Relaxed point defects in HfGe2F8 (C2/m)

Each is one defect in a periodic cell, named by the atoms that it adds and removes. Nearby atoms may have rearranged, and its site needn't be the most stable one. Unless it was free, the lattice is the bulk crystal's, which may come from another functional.

One F vacancy (F63Ge16Hf8, charge +1), loosely relaxed in r2SCAN+rVV10:
87
Lattice="9.2104 7.2395 0.1817 -9.2104 7.2395 -0.1817 6.514 0 10.0045" pbc="T T T"
Hf 4.56 3.665 0.101
F 4.219 7.233 0.275
F -1.206 3.707 0.388
F -5.812 7.266 0.355
F -1.2 10.804 0.397
F -3.84 4.989 1.007
F -3.788 9.45 0.969
F 0.899 5.779 1.05
F 7.203 7.182 1.095
F 0.839 8.656 1.107
F 0.607 13.079 1.1
F 0.503 1.371 1.182
F 5.393 5.119 1.217
F -1.572 7.169 1.185
F 5.452 9.323 1.164
F 2.981 3.653 1.318
Ge -3.757 7.215 1.303
F 2.99 10.678 1.316
Ge 0.827 3.616 1.405
Ge 0.843 10.818 1.401
Ge 5.43 7.248 1.884
Ge -2.318 10.807 3.479
Ge 2.246 7.213 3.587
F 4.765 3.577 3.726
F 0.161 7.166 3.654
Ge 11.469 7.211 3.719
F 4.769 10.791 3.731
Ge 6.894 10.874 3.664
F -2.284 5.78 3.846
F 9.375 7.157 3.828
F -2.241 8.633 3.782
F 2.312 2.182 3.887
F 2.343 5.038 3.879
F 6.921 5.828 3.946
F 6.964 8.573 3.88
F 2.304 9.405 3.922
F 2.362 12.259 3.859
F -4.839 7.231 4.361
F -0.254 3.64 4.477
F -0.252 10.871 4.476
F 4.357 7.235 4.571
Hf -1.408 7.222 4.919
Hf 3.198 3.602 4.97
Hf 3.202 10.836 4.978
Hf 7.803 7.215 5.074
F 2.028 7.201 5.425
F 6.638 3.586 5.498
F 6.64 10.78 5.498
F 11.255 7.205 5.57
F -0.567 5.812 6.044
F -0.51 8.646 5.974
F 4.035 2.166 6.076
F 4.064 5.02 6.068
F 4.027 9.418 6.111
F 4.082 12.27 6.05
F 1.624 3.625 6.227
F 8.646 5.827 6.232
F -2.981 7.272 6.155
F 8.689 8.629 6.163
F 1.628 10.89 6.232
F 6.238 7.264 6.317
Ge 4.123 7.221 6.418
Ge 8.74 3.587 6.506
Ge 8.738 10.86 6.509
Ge 13.322 7.223 6.554
Ge 10.201 7.214 8.44
Ge 5.542 3.595 8.541
Ge 0.961 7.247 8.512
Ge 5.543 10.857 8.549
F -1.243 7.324 8.622
F 3.43 3.567 8.657
F 3.431 10.972 8.672
F 5.783 5.841 8.794
F 5.736 8.615 8.848
F 1.066 9.45 8.811
F 5.541 13.032 8.821
F 5.466 1.431 8.87
F 0.999 5 8.863
F 10.237 9.381 8.91
F 10.192 5.071 8.963
F 8.321 7.262 8.957
F 2.999 7.2 9.457
F 7.614 3.469 9.576
F 7.625 10.882 9.566
Hf 6.516 7.218 10.001
Hf 15.571 7.233 10.118
Hf 11.069 10.784 10.087

One F vacancy (F63Ge16Hf8, charge -1), relaxed in r2SCAN+rVV10:
87
Lattice="9.2104 7.2395 0.1817 -9.2104 7.2395 -0.1817 6.514 0 10.0045" pbc="T T T"
Hf -0.133 7.243 0.06
F -1.174 3.628 0.411
F -1.171 10.871 0.412
F 3.498 7.247 0.516
F -3.88 5.01 0.961
F 0.922 5.796 1.02
F 0.918 8.689 1.029
F -3.873 9.468 0.964
F 0.964 1.416 1.126
Ge -4.227 7.238 1.123
F 0.973 13.072 1.117
F 5.487 5.056 1.171
F 5.494 9.421 1.165
F 3.008 3.722 1.316
F 3.011 10.745 1.316
Ge 0.924 3.699 1.41
F 7.744 7.242 1.391
Ge 0.927 10.78 1.41
F -1.332 7.241 1.542
Ge 5.635 7.241 1.465
Ge -2.282 3.638 3.48
Ge -2.283 10.847 3.48
Ge 2.416 7.24 3.563
F 0.259 7.253 3.688
F 4.792 3.662 3.76
Ge 11.524 7.241 3.778
F 4.792 10.838 3.762
F 2.376 2.202 3.893
F 2.375 5.051 3.916
F -2.233 5.775 3.862
F 9.449 7.25 3.886
F -2.243 8.708 3.874
F 2.388 9.434 3.898
F 2.362 12.281 3.91
F 7.017 5.828 3.964
F 7.004 8.657 3.977
F -4.783 7.228 4.426
F -0.227 3.625 4.473
F -0.232 10.836 4.473
F 4.348 7.223 4.596
Hf -1.341 7.241 4.87
Hf 3.231 3.615 5.006
Hf 3.23 10.863 5.007
Hf 7.823 7.24 5.113
F 2.103 7.254 5.422
F 6.669 3.67 5.508
F 6.67 10.828 5.509
F 11.319 7.253 5.624
F -0.489 5.809 5.972
F -0.506 8.67 5.987
F 4.131 2.206 6.082
F 4 5.048 6.149
F 4.013 9.424 6.134
F 4.111 12.271 6.1
F 1.645 3.567 6.232
F 8.713 5.804 6.178
F -2.888 7.228 6.171
F 8.707 8.672 6.19
F 1.642 10.887 6.232
Ge -4.999 7.237 6.26
F 6.297 7.233 6.351
Ge 8.74 3.591 6.51
Ge 3.975 7.235 6.479
Ge 8.744 10.885 6.509
F 3.465 3.519 8.643
Ge 5.617 3.599 8.579
F -0.973 7.255 8.624
Ge 5.617 10.888 8.579
F 3.466 10.961 8.647
Ge 1.324 7.24 8.687
Ge 10.062 7.241 8.661
F 1.054 4.971 8.767
F 8.061 7.251 8.829
F 1.066 9.504 8.764
F 5.765 1.43 8.908
F 5.681 5.79 8.904
F 5.675 8.701 8.912
F 5.771 13.062 8.902
F 10.152 5.061 8.967
F 10.156 9.415 8.959
F 7.651 3.595 9.561
F 3.461 7.236 9.606
F 12.363 7.237 9.645
F 7.654 10.876 9.561
Hf -2.545 7.244 9.809
Hf 11.096 10.795 10.05
Hf 11.097 3.682 10.053

One F vacancy (F63Ge16Hf8, charge -2, atomic moments summing to 0.6 μB), loosely relaxed in r2SCAN+rVV10:
87
Lattice="9.2104 7.2395 0.1817 -9.2104 7.2395 -0.1817 6.514 0 10.0045" pbc="T T T"
Hf -8.936 7.231 0.015
F -1.214 3.718 0.393
F -1.205 10.827 0.398
F 3.512 7.255 0.52
F 0.713 5.808 0.955
F 0.661 8.653 0.981
F 5.497 5.044 1.116
F 5.527 9.434 1.089
F -4.176 9.478 1.145
F -4.197 4.994 1.158
F 1.115 1.406 1.289
F 2.928 4 1.296
Ge -4.522 7.234 1.273
F 2.934 10.437 1.289
F 1.14 13.048 1.26
Ge 0.856 3.872 1.415
Ge 5.584 7.234 1.394
F 7.799 7.19 1.446
Ge 0.858 10.594 1.412
F -1.397 7.191 1.595
Ge -6.458 7.241 3.137
Ge 2.338 7.245 3.527
Ge 6.926 3.706 3.646
F 0.28 7.23 3.602
Ge 6.921 10.794 3.649
F 2.678 2.228 3.734
F 2.688 12.267 3.726
F 4.865 3.796 3.765
F -2.297 5.779 3.803
F 9.234 7.213 3.848
F -2.267 8.711 3.767
F 4.861 10.679 3.771
F 2.349 5.054 3.899
F 2.329 9.448 3.911
F 6.864 5.793 4.081
F 6.889 8.693 4.062
F -0.19 3.522 4.459
F -4.898 7.247 4.467
F 4.357 7.248 4.531
F -0.191 10.988 4.46
Hf -1.383 7.249 4.757
Hf 3.263 3.643 4.983
Hf 3.257 10.852 4.986
Hf 7.807 7.242 5.129
F 2.063 7.244 5.361
F 6.717 3.579 5.507
F 6.719 10.895 5.511
F -0.44 5.784 5.817
F -0.417 8.712 5.798
F 4.039 2.236 6.132
F 4.139 5.054 6.083
F 4.122 9.442 6.092
F 4.045 12.26 6.128
F 1.673 3.658 6.19
F 11.43 7.242 6.203
F -2.696 7.282 6.181
F 1.669 10.869 6.193
Ge -0.463 3.728 6.288
F 8.583 5.833 6.291
F 8.608 8.652 6.271
Ge -0.467 10.765 6.287
Ge 4.089 7.245 6.404
F 6.169 7.262 6.356
Ge 13.194 7.245 6.759
Ge 5.683 3.562 8.573
Ge 9.852 7.246 8.639
Ge 5.685 10.916 8.572
F 3.365 3.77 8.684
F 5.979 5.591 8.693
Ge 1.317 7.231 8.722
F 5.889 8.878 8.741
F 3.37 10.745 8.691
F 0.907 5.046 8.904
F 10.143 5.019 8.904
F -0.742 7.257 8.868
F 7.939 7.274 8.908
F 0.938 9.426 8.886
F 10.17 9.46 8.88
F 6.01 13.083 9.008
F 5.955 1.399 9.069
F 4.171 7.176 9.292
F 7.606 3.588 9.562
F 12.401 7.222 9.606
F 7.61 10.838 9.553
Hf 6.041 7.22 9.921
Hf 11.021 3.671 10.067
Hf 11.024 10.805 10.066

One Hf vacancy (F64Ge16Hf7, charge -4), relaxed in r2SCAN+rVV10:
87
Lattice="9.2104 7.2395 0.1817 -9.2104 7.2395 -0.1817 6.514 0 10.0045" pbc="T T T"
Hf 4.606 3.619 0.094
F -5.6 7.245 0.279
F -1.196 3.192 0.388
F -1.195 11.285 0.388
F 3.218 7.255 0.492
F -3.671 5.02 0.98
F -3.664 9.452 0.971
F 0.919 5.848 1.055
F 0.887 8.633 1.061
F 5.438 9.473 1.238
F 5.443 4.991 1.254
Ge -3.645 7.233 1.266
F 3.096 3.515 1.386
F -1.508 7.22 1.377
F 3.095 10.958 1.383
Ge 0.888 3.22 1.458
Ge 0.88 11.258 1.456
F 1.197 13.045 1.543
F 1.207 1.432 1.559
Ge 5.631 7.236 1.617
F 7.418 7.235 1.615
Ge -2.24 3.599 3.466
Ge 2.396 7.247 3.508
Ge -2.235 10.889 3.463
Ge 11.439 7.248 3.649
F 0.252 7.251 3.623
F 4.846 3.665 3.769
F -2.171 5.811 3.779
F -2.172 8.681 3.785
F 4.84 10.831 3.771
F 2.383 2.255 3.922
F 2.42 5.076 3.905
F 9.348 7.246 3.873
F 2.42 9.411 3.894
F 2.359 12.229 3.936
F 6.945 5.795 4.093
F 6.935 8.692 4.106
F -0.206 3.553 4.502
F -4.722 7.238 4.494
F -0.204 10.905 4.503
F 4.412 7.236 4.635
Hf -1.314 7.243 4.853
Hf 3.262 3.642 5.003
Hf 3.253 10.844 5.003
Hf 7.828 7.241 5.151
F 2.1 7.25 5.369
F 6.719 3.577 5.502
F 11.23 7.255 5.516
F 6.72 10.931 5.503
F -0.423 5.793 5.899
F -0.431 8.689 5.911
F 4.153 2.255 6.073
F 4.096 5.072 6.111
F -2.835 7.244 6.132
F 4.096 9.406 6.099
F 4.135 12.227 6.083
F 1.674 3.653 6.233
F 8.687 5.802 6.217
F 8.681 8.674 6.229
F 1.669 10.815 6.237
Ge -4.92 7.244 6.365
F 6.261 7.232 6.381
Ge 8.749 3.594 6.542
Ge 4.12 7.241 6.498
Ge 8.754 10.884 6.54
Ge 0.881 7.246 8.387
F -0.906 7.254 8.388
F 5.323 13.043 8.446
F 5.301 1.428 8.452
Ge 5.627 3.216 8.547
Ge 5.63 11.253 8.545
F 3.42 3.523 8.621
F 8.019 7.243 8.626
F 3.416 10.967 8.62
Ge 10.156 7.239 8.738
F 1.072 5.001 8.76
F 1.072 9.484 8.758
F 5.62 5.835 8.941
F 5.594 8.619 8.945
F 10.175 5.026 9.039
F 10.185 9.457 9.019
F 3.293 7.226 9.512
F 7.71 3.187 9.616
F 7.708 11.277 9.613
F 12.112 7.223 9.725
Hf 1.907 3.619 9.912
Hf 6.512 7.233 10.003

One Hf vacancy (F64Ge16Hf7, charge -3, atomic moments summing to 0.8 μB), loosely relaxed in r2SCAN+rVV10:
87
Lattice="9.2104 7.2395 0.1817 -9.2104 7.2395 -0.1817 6.514 0 10.0045" pbc="T T T"
Hf -0.003 7.235 0
Hf 4.607 3.62 0.093
Hf 4.603 10.859 0.091
F -5.603 7.248 0.284
F -1.096 3.344 0.433
F 3.206 7.239 0.485
F -1.164 11.132 0.457
F -3.696 5.026 0.986
F 0.883 5.795 1.041
F -3.701 9.452 0.99
F 0.891 8.635 1.066
F 5.466 9.493 1.236
F 3.042 3.542 1.349
F 5.448 4.982 1.255
Ge -3.659 7.236 1.272
F 3.049 10.938 1.349
Ge 0.909 3.326 1.362
F -1.493 7.227 1.376
Ge 0.906 11.173 1.441
F 1.111 1.55 1.494
F 1.137 12.958 1.489
Ge 5.638 7.239 1.62
F 7.423 7.227 1.611
Ge -2.25 3.598 3.477
Ge 2.401 7.247 3.518
F 0.257 7.245 3.615
Ge 6.961 3.65 3.657
Ge 11.45 7.244 3.707
F 4.835 3.651 3.767
F -2.175 5.809 3.779
F -2.178 8.677 3.786
F 4.84 10.847 3.764
F 2.377 2.241 3.915
F 2.41 5.06 3.897
F 9.369 7.251 3.898
F 2.428 9.424 3.893
F 2.374 12.25 3.936
F 6.94 5.796 4.098
F 6.933 8.694 4.107
F -0.198 3.553 4.488
F -4.753 7.235 4.453
F -0.198 10.911 4.49
F 4.411 7.235 4.631
Hf -1.307 7.242 4.846
Hf 3.254 3.635 5.001
Hf 3.261 10.849 5.006
Hf 7.823 7.242 5.156
F 2.102 7.25 5.374
F 6.713 3.573 5.512
F 6.712 10.93 5.514
F 11.26 7.253 5.562
F -0.421 5.791 5.897
F -0.426 8.688 5.905
F 4.141 2.236 6.075
F 4.089 5.059 6.113
F -2.854 7.238 6.107
F 4.105 9.422 6.108
F 4.138 12.242 6.091
F 1.674 3.636 6.239
F 8.692 5.806 6.217
F 8.685 8.674 6.228
F 1.679 10.831 6.239
Ge -0.447 3.645 6.345
Ge -4.927 7.242 6.314
F 6.256 7.238 6.387
Ge 8.764 3.594 6.528
Ge 4.118 7.238 6.49
Ge 0.873 7.242 8.386
F -0.912 7.259 8.394
F 5.364 1.512 8.516
F 5.405 12.928 8.502
Ge 5.601 3.299 8.553
F 8.004 7.237 8.631
Ge 5.61 11.149 8.622
F 3.463 3.54 8.659
Ge 10.167 7.238 8.735
F 3.468 10.939 8.658
F 1.046 4.984 8.765
F 1.066 9.494 8.758
F 5.614 5.839 8.938
F 10.211 5.026 9.022
F 5.625 8.667 8.96
F 10.209 9.452 9.017
F 7.691 3.346 9.536
F 3.303 7.243 9.523
F 7.623 11.126 9.569
F 12.113 7.222 9.722

One Ge vacancy (F64Ge15Hf8, charge -2), loosely relaxed in r2SCAN+rVV10:
87
Lattice="9.2104 7.2395 0.1817 -9.2104 7.2395 -0.1817 6.514 0 10.0045" pbc="T T T"
Hf -0.07 7.242 0.113
F -1.2 3.568 0.43
F -5.764 7.245 0.355
F -1.194 10.93 0.429
F 3.503 7.255 0.56
F 0.941 1.459 1.047
F -3.805 5.034 1.034
F -3.805 9.438 1.03
F 0.955 13.022 1.032
F 5.432 5.051 1.134
F 5.446 9.422 1.123
F 0.823 5.822 1.165
F 0.82 8.659 1.171
F 3.016 3.675 1.294
F -1.653 7.238 1.343
F 7.674 7.233 1.348
F 3.02 10.792 1.292
Ge -3.811 7.238 1.433
Ge 5.379 7.238 1.419
Ge 0.946 3.541 1.477
Ge 0.95 10.939 1.474
Ge 2.38 7.242 3.549
F 0.31 7.25 3.584
F 2.387 2.349 3.742
F 4.833 3.711 3.73
Ge 6.93 3.689 3.672
F 4.828 10.796 3.728
Ge 6.928 10.795 3.673
F -2.146 5.828 3.772
F 9.349 7.228 3.75
F -2.153 8.655 3.783
F 2.361 12.131 3.758
F 2.352 5.086 3.878
F 2.359 9.396 3.87
F 6.986 5.784 4.055
F 6.986 8.697 4.063
F -0.215 3.537 4.462
F -4.868 7.219 4.512
F 4.465 7.234 4.521
F -0.213 10.93 4.464
Hf 3.216 3.595 4.931
Hf -1.279 7.239 4.856
Hf 3.212 10.887 4.932
Hf 7.977 7.237 5.058
F 2.144 7.246 5.392
F 6.682 3.579 5.506
F 6.681 10.916 5.506
F -0.302 5.776 5.871
F -0.314 8.701 5.884
F 4.093 5.077 6.019
F 4.101 9.4 6.004
F 4.016 2.279 6.148
F 1.645 3.694 6.217
F 8.754 5.833 6.237
F 8.741 8.646 6.241
F 1.645 10.77 6.222
F 4.007 12.19 6.165
Ge -0.404 3.68 6.307
F -2.574 7.228 6.27
F 6.313 7.227 6.292
Ge -0.405 10.797 6.309
Ge 4.245 7.239 6.37
F 11.422 7.248 6.493
Ge 13.304 7.236 6.663
Ge 1.03 7.241 8.505
Ge 5.638 3.657 8.608
Ge 10.162 7.241 8.556
F -1.047 7.252 8.576
Ge 5.638 10.83 8.608
F 3.467 3.725 8.652
F 3.465 10.761 8.658
F 0.984 5.054 8.835
F 7.938 7.247 8.817
F 0.987 9.423 8.827
F 5.753 1.446 8.912
F 10.302 5.013 8.916
F 10.319 9.464 8.903
F 5.76 13.041 8.902
F 5.58 5.803 9.017
F 5.575 8.684 9.025
F 7.639 3.66 9.603
F 3.036 7.234 9.579
F 12.208 7.225 9.563
F 7.64 10.807 9.6
Hf -2.649 7.241 9.822
Hf 1.91 3.633 9.878
Hf 1.906 10.844 9.88

One Ge vacancy (F64Ge15Hf8, charge -1, atomic moments summing to 0.8 μB), loosely relaxed in r2SCAN+rVV10:
87
Lattice="9.2104 7.2395 0.1817 -9.2104 7.2395 -0.1817 6.514 0 10.0045" pbc="T T T"
Hf -0.072 7.239 0.129
F -5.808 7.245 0.307
F -1.19 3.562 0.44
F -1.187 10.934 0.439
F 3.439 7.252 0.559
F 0.894 1.457 1.011
F -3.779 5.037 1.012
F -3.776 9.438 1.005
F 0.9 13.02 1
F 5.445 5.046 1.166
F 0.807 5.822 1.19
F 0.803 8.656 1.196
F 5.457 9.429 1.153
F 3.032 3.632 1.324
F -1.663 7.236 1.328
F 3.034 10.838 1.321
Ge -3.826 7.238 1.364
F 7.64 7.235 1.357
Ge 0.953 3.535 1.476
Ge 5.49 7.238 1.455
Ge 0.954 10.941 1.475
Ge 2.38 7.241 3.613
Ge 6.958 3.64 3.687
F 0.185 7.246 3.664
F 9.383 7.236 3.719
Ge 6.959 10.843 3.688
F 2.424 2.322 3.781
F 4.894 3.633 3.78
F -2.228 5.81 3.839
F 4.894 10.872 3.779
F 2.402 12.161 3.796
F 2.436 5.06 3.937
F -2.235 8.673 3.851
F 2.449 9.425 3.921
F 6.992 5.795 4.001
F 6.985 8.684 4.013
F -4.841 7.23 4.179
F -0.128 3.623 4.512
F 4.406 7.229 4.533
F -0.13 10.834 4.513
Hf -1.353 7.239 4.914
Hf 3.257 3.567 4.964
Hf 7.973 7.238 4.991
Hf 3.255 10.916 4.963
F 2.079 7.251 5.432
F 6.76 3.642 5.544
F 6.762 10.855 5.545
Ge -5.07 7.24 5.92
F 4.145 2.044 6.028
F -0.521 5.824 6.038
F -0.528 8.649 6.049
F 4.135 12.434 6.041
F 4.149 5.014 6.072
F -2.995 7.231 6.096
F 4.161 9.466 6.057
F 8.76 5.82 6.177
F 8.747 8.654 6.188
F 1.745 3.552 6.282
F 6.314 7.228 6.267
F 11.56 7.249 6.313
F 1.746 10.91 6.283
Ge 4.299 7.239 6.401
Ge 8.807 3.659 6.523
Ge 8.808 10.814 6.523
F -1.124 7.244 8.518
Ge 0.999 7.241 8.465
Ge 5.631 3.653 8.622
Ge 5.63 10.833 8.621
F 3.472 3.636 8.652
Ge 10.107 7.24 8.679
F 3.469 10.856 8.655
F 1.024 5.044 8.81
F 7.973 7.242 8.84
F 1.027 9.437 8.803
F 5.671 1.413 8.865
F 5.675 13.073 8.858
F 10.231 5.032 8.994
F 5.597 5.81 9.004
F 5.593 8.674 9.012
F 10.242 9.449 8.982
F 3.012 7.233 9.514
F 7.651 3.665 9.61
F 12.225 7.227 9.601
F 7.649 10.801 9.61
Hf -2.68 7.241 9.786
Hf 1.912 3.627 9.89
Hf 1.908 10.852 9.892

One interstitial F atom (F65Ge16Hf8, charge -1), loosely relaxed in r2SCAN+rVV10:
89
Lattice="9.2104 7.2395 0.1817 -9.2104 7.2395 -0.1817 6.514 0 10.0045" pbc="T T T"
Hf -0.211 7.272 0.165
F -1.226 3.593 0.359
F -5.721 7.252 0.351
F -1.209 10.987 0.368
F 3.476 7.26 0.549
F 0.91 1.463 1.047
F 0.927 13.051 1.016
F -3.938 4.991 1.098
F 5.444 5.061 1.134
F 0.981 5.886 1.064
F 0.959 8.634 1.104
F 5.456 9.437 1.135
F -3.984 9.509 1.108
F -1.573 8.443 1.196
F 2.931 3.771 1.323
F -1.528 6.125 1.252
F 2.948 10.757 1.32
Ge 0.873 3.782 1.385
Ge 5.552 7.247 1.436
F 7.714 7.245 1.352
Ge 0.885 10.78 1.378
Ge -3.256 7.275 1.472
Ge -6.806 7.269 3.364
Ge -2.26 3.681 3.478
Ge -2.272 10.847 3.481
Ge 2.325 7.266 3.566
F 0.154 7.25 3.655
F 4.822 3.685 3.765
F 9.46 7.237 3.801
F 4.827 10.848 3.758
F 2.412 2.234 3.877
F 2.369 5.067 3.915
F -2.241 5.824 3.949
F 7.025 5.821 3.941
F -2.233 8.679 3.931
F 7.043 8.693 3.928
F 2.372 9.469 3.902
F 2.422 12.313 3.878
F -4.787 7.256 4.406
F -0.189 3.652 4.487
F 4.372 7.262 4.55
F -0.194 10.876 4.484
Hf 3.247 3.647 4.998
Hf -1.336 7.255 4.998
Hf 7.876 7.258 5.016
Hf 3.252 10.885 4.988
F 2.064 7.277 5.408
F 6.704 3.677 5.514
F 6.708 10.826 5.512
F 11.321 7.273 5.576
F -0.459 8.696 6.042
F 4.114 2.221 6.082
F 4.103 5.073 6.091
F -0.457 5.821 6.052
F 8.724 8.668 6.142
F 4.103 9.454 6.082
F 4.113 12.299 6.092
F 1.679 3.616 6.245
F 8.707 5.849 6.159
F -2.925 7.267 6.21
F 6.284 7.268 6.241
F 1.681 10.908 6.233
Ge 4.194 7.269 6.414
Ge 8.771 3.668 6.515
Ge 8.769 10.847 6.517
Ge 13.36 7.263 6.618
Ge 5.584 3.694 8.547
F -1.021 7.277 8.526
F 3.396 3.707 8.642
Ge 1.083 7.251 8.561
Ge 5.575 10.843 8.552
Ge 9.969 7.271 8.688
F 3.4 10.774 8.665
F 5.748 1.441 8.835
F 0.951 5.034 8.824
F 5.746 5.878 8.809
F 5.758 8.67 8.801
F 0.944 9.465 8.816
F 5.755 13.115 8.808
F 7.989 7.282 8.898
F 10.167 5.049 8.974
F 10.176 9.45 8.99
F 7.601 3.718 9.532
F 7.61 10.783 9.528
F 3.274 7.248 9.602
F 12.308 7.247 9.617
Hf -2.611 7.266 9.771
Hf 11.045 3.64 10.085
Hf 11.067 10.867 10.091

One interstitial Hf atom (F64Ge16Hf9, charge +4), loosely relaxed in r2SCAN+rVV10:
89
Lattice="9.2104 7.2395 0.1817 -9.2104 7.2395 -0.1817 6.514 0 10.0045" pbc="T T T"
Hf 4.603 3.636 0.209
F -1.167 3.365 0.311
F -5.734 7.107 0.324
F 3.503 7.21 0.551
F -3.535 5.087 0.813
F -1.17 10.345 0.842
F 1.034 1.407 0.92
F 0.637 5.8 1.239
F 0.819 8.534 1.229
F -3.93 9.445 1.235
F 5.405 9.516 1.223
F 3.189 11.409 1.224
F 2.98 3.831 1.349
F 5.561 4.972 1.348
Ge -3.933 7.146 1.294
F -1.435 7.682 1.311
F 0.977 13.151 1.291
Ge 0.892 3.595 1.41
F 7.711 7.503 1.417
Ge 5.573 7.441 1.537
Ge 1.348 11.291 1.513
Hf -0.677 9.259 2.455
Ge 2.279 0.203 3.545
Ge -2.249 3.604 3.497
Ge 6.511 4.057 3.571
Ge 2.576 7.149 3.616
F 0.081 7.688 3.603
F -1.993 5.808 3.662
F -2.177 8.542 3.679
F 2.584 9.442 3.665
F 4.873 11.084 3.739
F 2.284 12.204 3.74
F 6.879 5.919 3.789
F 9.355 7.51 3.845
F 2.455 2.277 3.856
F 4.668 4.178 3.857
F 2.176 5.091 4.104
F -0.183 10.345 4.067
F 6.82 8.654 4.173
F -4.858 7.197 4.35
F -0.191 3.362 4.591
F 4.38 7.102 4.581
Hf 3.252 10.874 4.879
Hf -1.386 7.074 5.045
Hf 7.83 7.247 5.112
Hf 3.093 3.665 5.166
F 6.738 3.877 5.392
F 2.111 7.407 5.407
F 6.71 11.014 5.537
F 11.264 7.354 5.59
F 8.821 5.603 5.743
F 4.261 2.277 5.91
F -0.261 5.771 5.914
F 4.128 9.476 5.991
F 1.553 10.727 6.006
F -0.727 8.644 6.059
F 3.852 12.335 6.118
F -2.961 6.901 6.15
Ge -0.435 10.844 6.245
F 3.845 5.119 6.301
F 6.285 6.917 6.337
F 1.62 3.319 6.414
F 8.559 8.542 6.396
Ge 13.217 7.211 6.533
Ge 4.131 7.264 6.479
Ge 8.677 10.714 6.585
Ge 1.032 7.27 8.429
F 3.545 3.33 8.491
Ge 5.699 3.475 8.505
F 1.326 5.127 8.608
F -1.121 6.927 8.571
F 5.809 1.3 8.696
Ge 10.363 7.214 8.735
Ge 5.595 10.837 8.661
F 8.116 6.912 8.761
F 5.863 8.634 8.857
F 1.035 9.478 8.915
F 3.607 10.736 8.907
F 10.513 5.097 8.978
F 5.424 5.764 8.992
F 10.122 9.521 9.165
F 5.56 12.839 9.337
F 3.05 7.392 9.508
F 7.66 3.757 9.557
Hf 2.073 3.667 9.739
F 12.313 7.349 9.678
F 7.635 11.102 9.698
Hf -2.67 7.245 9.795
Hf 6.54 7.069 9.867

One interstitial Hf atom (F64Ge16Hf9, charge +3, atomic moments summing to 0.7 μB), loosely relaxed in r2SCAN+rVV10:
89
Lattice="9.2104 7.2395 0.1817 -9.2104 7.2395 -0.1817 6.514 0 10.0045" pbc="T T T"
Hf -9.177 7.235 -0.178
Hf 4.552 3.646 0.142
F -1.196 3.343 0.337
F -5.726 7.141 0.35
F 3.464 7.181 0.553
F -1.225 10.315 0.63
F -3.584 5.077 0.86
F 1.029 1.4 0.963
F 0.754 8.559 1.094
F 0.582 5.774 1.209
F -4.045 9.427 1.18
F 2.941 3.891 1.298
F 5.573 4.944 1.26
Ge -3.903 7.214 1.319
F -1.484 7.718 1.316
F 5.362 9.502 1.26
F 3.128 11.361 1.336
F 0.996 13.163 1.347
Ge 0.868 3.626 1.412
F 7.689 7.523 1.415
Ge 5.559 7.427 1.52
Ge 1.259 11.278 1.583
Hf -0.678 9.381 2.449
Ge -2.222 3.639 3.494
Ge 6.599 4.044 3.505
Ge 2.293 0.187 3.568
Ge 2.543 7.219 3.587
F 0.123 7.719 3.588
F -1.946 5.781 3.694
F 6.869 5.929 3.734
F 2.705 9.433 3.717
F 2.495 2.265 3.823
F 4.729 4.125 3.751
F -2.108 8.563 3.817
F 4.919 11.15 3.785
F 2.279 12.185 3.834
F 9.377 7.531 3.852
F 2.227 5.084 4.052
F 6.821 8.64 4.121
F -0.12 10.301 4.278
F -4.82 7.172 4.352
F -0.16 3.346 4.566
F 4.365 7.133 4.552
Hf 3.312 10.888 4.943
Hf -1.299 7.095 5.036
Hf 3.162 3.674 5.1
Hf 7.82 7.242 5.08
F 6.725 3.884 5.322
F 2.088 7.419 5.389
F 6.769 11 5.549
F 11.302 7.374 5.61
F 8.815 5.617 5.704
F 4.309 2.284 5.88
F -0.211 5.724 5.887
F 4.205 9.476 6.024
F -2.898 6.916 6.127
F 1.644 10.701 6.088
F 3.915 5.109 6.249
F -0.621 8.553 6.189
Ge -0.389 10.781 6.177
F 3.924 12.349 6.166
F 6.263 6.915 6.299
F 1.693 3.349 6.351
F 8.526 8.522 6.379
Ge 13.302 7.235 6.541
Ge 4.151 7.265 6.456
Ge 8.714 10.741 6.56
Ge 5.659 3.496 8.53
Ge 1.009 7.266 8.451
F 3.469 3.352 8.554
F -1.108 6.917 8.604
F 5.832 1.275 8.714
F 1.248 5.11 8.659
Ge 10.28 7.239 8.732
F 5.763 8.549 8.728
Ge 5.555 10.779 8.731
F 8.051 6.919 8.784
F 3.527 10.705 8.822
F 10.457 5.112 8.93
F 0.965 9.477 8.877
F 5.373 5.718 9.017
F 10.064 9.523 9.203
F 5.558 12.849 9.382
F 7.6 3.744 9.543
F 3.063 7.399 9.518
F 12.274 7.371 9.662
Hf 1.998 3.672 9.805
F 7.653 11.113 9.771
Hf 6.452 7.094 9.876
